Relaxed surfaces of YNiP (P63/mmc)

Miller indices refer to the conventional cell with roughly a = 3.9 Å, c = 7.7 Å. A slab's termination, or an adsorbate's site, needn't be the most stable one. Unless it was free, the lattice is the bulk crystal's, which may come from another functional.

A (10-12) slab with O added as an adsorbate (Ni12OP12Y12), relaxed in RPBE with the first 20 atoms held:
37
Lattice="7.8355 0 0 0 10.377 0 0 0 21.2895" pbc="T T F"
Ni 1.959 0.673 6.534
Ni 5.877 0.673 6.534
P 0 5.982 6.539
P 3.918 5.982 6.539
Y 1.959 8.006 6.828
Y 5.877 8.006 6.828
Y 0 3.005 7.015
Y 3.918 3.005 7.015
P 0 10.351 7.116
P 3.918 10.351 7.116
Ni 1.959 5.103 7.236
Ni 5.877 5.103 7.236
Ni 0 8.954 8.899
Ni 3.918 8.954 8.899
P 1.959 3.704 9.046
P 5.877 3.704 9.046
Y 1.959 0.751 9.395
Y 5.877 0.751 9.395
Y 0 5.94 9.395
Y 3.918 5.94 9.395
P 1.959 8.148 9.729
P 5.877 8.163 9.779
Ni 3.922 2.949 9.874
Ni 7.831 2.949 9.874
Ni 1.959 6.633 11.474
P 0.028 1.556 11.635
P 3.89 1.556 11.635
Ni 5.877 6.731 11.557
Y 0.129 8.862 11.943
Y 3.789 8.862 11.943
Y 1.959 3.766 11.967
Y 5.877 3.833 11.974
Ni 5.877 0.846 12.213
P 3.924 5.828 12.23
P 7.829 5.828 12.23
Ni 1.959 0.762 12.349
O 1.959 9.301 12.964
